Relaxed structures: Immm Sr2PdO3(001) on Pm-3m SrTiO3(110)

3 cells of Sr2PdO3(001) on 2 of SrTiO3(110), with [010] along [001]; the film is strained by +4.6% and −2.3% in the plane and −0.1% along its normal. The learned potential PET-MAD placed the film on the substrate, for up to three pairs of terminations. DFT then relaxed up to 6 Å on each side of the interface, with the rest of the substrate held and the rest of the film rigid, and the same atoms of each slab alone.

The interface (78 O, 12 Pd, 38 Sr and 14 Ti atoms), relaxed in r2SCAN+rVV10:
142
Lattice="3.902 0 0 0 11.0365 0 0 0 57.6" pbc="T T F"
O 1.954 4.438 6.756
O 1.954 9.956 6.756
O 0.002 2.602 7.662
O 0.002 8.12 7.662
Sr 0.001 0.075 7.839
Ti 1.952 3.034 7.785
Sr 0.001 5.593 7.839
Ti 1.952 8.552 7.785
O 1.952 1.203 9.075
O 1.952 6.721 9.075
O 1.95 3.964 9.335
O 1.95 9.482 9.335
Ti 1.953 0.065 10.563
Sr 0.001 2.793 10.609
O 0 5.502 10.57
Ti 1.953 5.583 10.563
Sr 0.001 8.312 10.609
O 0 11.02 10.57
O 1.951 1.38 11.955
O 1.951 4.139 11.955
O 1.951 6.898 11.955
O 1.951 9.657 11.955
Sr 0 0 13.335
O 0 2.759 13.335
Ti 1.951 2.759 13.335
Sr 0 5.518 13.335
O 0 8.277 13.335
Ti 1.951 8.277 13.335
O 1.951 1.38 14.714
O 1.951 4.139 14.714
O 1.951 6.898 14.714
O 1.951 9.657 14.714
O 0 0 16.094
Ti 1.951 0 16.094
Sr 0 2.759 16.094
O 0 5.518 16.094
Ti 1.951 5.518 16.094
Sr 0 8.277 16.094
O 1.951 1.38 17.474
O 1.951 4.139 17.474
O 1.951 6.898 17.474
O 1.951 9.657 17.474
Sr 0 0 18.853
O 0 2.759 18.853
Ti 1.951 2.759 18.853
Sr 0 5.518 18.853
O 0 8.277 18.853
Ti 1.951 8.277 18.853
O 1.954 9.684 20.146
O 1.953 4.177 20.156
O 1.953 1.437 20.339
O 1.951 6.922 20.314
Sr 3.897 2.724 21.533
Sr 3.899 8.321 21.497
O 0.003 5.452 21.611
Ti 1.941 5.532 21.602
O 0.009 11.021 21.578
Ti 1.923 0.039 21.701
O 1.952 9.364 22.709
O 1.95 3.845 22.767
O 1.952 6.546 23.195
O 1.954 1.037 23.28
Ti 1.948 8.357 24.177
Ti 1.949 2.897 24.278
O 0.001 8.043 24.255
O 0.001 2.55 24.442
Sr 3.901 5.478 24.39
Sr 3.9 11.012 24.894
O 1.95 4.275 25.419
O 1.95 9.639 25.415
O 3.897 0.261 27.413
O 3.895 7.361 27.57
O 3.897 3.77 27.746
Sr 1.946 2.013 27.791
Sr 1.946 5.436 27.802
Sr 1.944 9.13 27.778
Pd 3.897 0.171 29.523
O 1.944 7.153 29.647
Pd 3.895 7.423 29.627
O 1.946 10.893 29.565
O 1.946 3.533 29.706
Pd 3.897 3.789 29.752
Sr 1.945 1.836 31.541
Sr 1.945 9.207 31.496
O 3.896 0.075 31.608
Sr 1.945 5.527 31.561
O 3.896 7.457 31.698
O 3.896 3.754 31.791
O 1.944 1.913 33.975
O 1.944 5.591 33.975
O 1.944 9.27 33.975
Sr 3.896 0.013 34.151
Sr 3.896 3.692 34.151
Sr 3.896 7.371 34.151
O 3.892 1.702 36.042
Pd 1.942 1.948 36.029
O 3.892 5.381 36.042
Pd 1.942 5.627 36.029
O 3.892 9.06 36.042
Pd 1.942 9.306 36.029
Sr 3.894 0.01 37.91
Sr 3.894 3.689 37.91
Sr 3.894 7.368 37.91
O 1.944 1.914 38.087
O 1.944 5.593 38.087
O 1.944 9.271 38.087
O 3.895 0.073 40.362
O 3.895 3.752 40.362
O 3.895 7.431 40.362
Sr 1.945 1.853 40.538
Sr 1.945 5.532 40.538
Sr 1.945 9.21 40.538
Pd 3.893 0.108 42.416
O 1.941 3.542 42.429
Pd 3.893 3.787 42.416
O 1.941 7.22 42.429
Pd 3.893 7.466 42.416
O 1.941 10.899 42.429
Sr 1.943 1.85 44.297
Sr 1.943 5.529 44.297
Sr 1.943 9.207 44.297
O 3.895 0.074 44.473
O 3.895 3.753 44.473
O 3.895 7.432 44.473
O 1.948 1.915 46.739
O 1.948 5.594 46.739
O 1.948 9.273 46.739
Sr 3.893 0.008 46.918
Sr 3.893 3.687 46.918
Sr 3.893 7.366 46.918
O 3.896 1.679 48.842
Pd 1.946 1.946 48.796
O 3.896 5.358 48.842
Pd 1.946 5.625 48.796
O 3.896 9.037 48.842
Pd 1.946 9.304 48.796
Sr 3.896 0.013 50.677
Sr 3.896 3.692 50.677
Sr 3.896 7.37 50.677
O 1.946 1.938 50.84
O 1.946 5.616 50.84
O 1.946 9.295 50.84

The strained slab of Immm Sr2PdO3(001) alone (36 O, 12 Pd and 24 Sr atoms), relaxed in r2SCAN+rVV10:
72
Lattice="3.902 0 0 0 11.0365 0 0 0 38.4" pbc="T T F"
O 3.894 0.092 7.574
O 3.894 3.771 7.574
O 3.894 7.45 7.574
Sr 1.942 1.836 7.75
Sr 1.943 5.515 7.749
Sr 1.943 9.194 7.749
Pd 3.893 0.097 9.621
O 1.943 3.491 9.59
Pd 3.894 3.776 9.621
O 1.942 7.17 9.589
Pd 3.894 7.454 9.621
O 1.942 10.849 9.589
Sr 1.942 1.836 11.513
Sr 1.943 5.515 11.513
Sr 1.942 9.194 11.513
O 3.894 0.066 11.686
O 3.894 3.745 11.686
O 3.894 7.424 11.686
O 1.942 1.899 13.95
O 1.942 5.577 13.95
O 1.942 9.256 13.95
Sr 3.894 -0.001 14.127
Sr 3.894 3.678 14.127
Sr 3.894 7.357 14.127
O 3.89 1.688 16.018
Pd 1.94 1.934 16.004
O 3.89 5.367 16.018
Pd 1.94 5.613 16.004
O 3.89 9.046 16.018
Pd 1.94 9.291 16.004
Sr 3.892 3.675 17.885
Sr 3.892 7.354 17.885
Sr 3.892 11.033 17.885
O 1.942 1.9 18.062
O 1.942 5.579 18.062
O 1.942 9.257 18.062
O 3.893 0.059 20.337
O 3.893 3.738 20.337
O 3.893 7.417 20.337
Sr 1.943 1.839 20.513
Sr 1.943 5.518 20.513
Sr 1.943 9.196 20.513
Pd 3.891 0.094 22.391
O 1.939 3.527 22.404
Pd 3.891 3.773 22.391
O 1.939 7.206 22.404
Pd 3.891 7.452 22.391
O 1.939 10.885 22.404
Sr 1.941 1.836 24.272
Sr 1.941 5.514 24.272
Sr 1.941 9.193 24.272
O 3.893 0.06 24.448
O 3.893 3.739 24.448
O 3.893 7.418 24.448
O 1.946 1.901 26.714
O 1.946 5.58 26.714
O 1.946 9.258 26.714
Sr 3.89 3.673 26.894
Sr 3.89 7.352 26.894
Sr 3.89 11.031 26.894
O 3.894 1.665 28.818
Pd 1.944 1.932 28.772
O 3.894 5.344 28.818
Pd 1.944 5.611 28.772
O 3.894 9.023 28.818
Pd 1.944 9.289 28.772
Sr 3.894 3.678 30.652
Sr 3.894 7.356 30.652
Sr 3.894 11.035 30.652
O 1.944 1.923 30.815
O 1.944 5.602 30.815
O 1.944 9.281 30.815
